Relaxed crystal structures

Ti4Co25 (I-43m), relaxed in r2SCAN:
{"group": "I-43m", "cell": {"a": 8.714}, "sites": [["Ti", "8c", 0.1803, 0.1803, 0.1803], ["Co", "2a", 0, 0, 0], ["Co", "24g", 0.0921, 0.0921, 0.7161], ["Co", "24g", 0.1405, 0.1405, 0.4624]]}
